Relaxed structures from a DFT study of a free-standing 1.12 nm thick (10-10) film of MoP (P-6m2); 8 atomic layers, unlike faces with the top one P-terminated, with 9.7 F atoms/nm² adsorbed in an ordered layer on the top face

They can include metastable forms, forms that only their symmetry keeps from distorting, and reference structures, such as a clean host or a free molecule. Many lattices were held, and may come from another functional.

A film (1 F, 4 Mo and 4 P atoms), relaxed in PBEsol:
9
Lattice="3.1801 0 0 0 3.2359 0 0 0 24.3" pbc="T T F"
Mo 0.013 1.627 7.703
P 1.603 0.009 8.33
Mo 0.014 0.007 10.209
P 1.604 1.626 11.167
Mo 0.016 1.627 13.036
P 1.607 0.01 13.94
Mo 0.016 0.003 15.74
P 1.606 1.619 16.767
F 0.017 0.005 17.844

A film (1 F, 4 Mo and 4 P atoms), relaxed in PBEsol:
9
Lattice="3.1801 0 0 0 3.2359 0 0 0 24.3" pbc="T T F"
Mo 0.013 1.626 7.72
P 1.603 0.008 8.355
Mo 0.013 0.008 10.237
P 1.603 1.626 11.181
Mo 0.013 1.626 13.05
P 1.603 0.008 13.94
Mo 0.013 0.008 15.766
P 1.603 1.626 16.796
F 1.603 1.626 18.4

A film (1 F, 4 Mo and 4 P atoms), relaxed in r2SCAN:
9
Lattice="3.1801 0 0 0 3.2359 0 0 0 24.3" pbc="T T F"
Mo 0.013 1.626 7.656
P 1.603 0.008 8.297
Mo 0.013 0.008 10.196
P 1.603 1.626 11.164
Mo 0.013 1.626 13.054
P 1.603 0.008 13.964
Mo 0.013 0.008 15.809
P 1.603 1.626 16.856
F 1.603 1.626 18.45
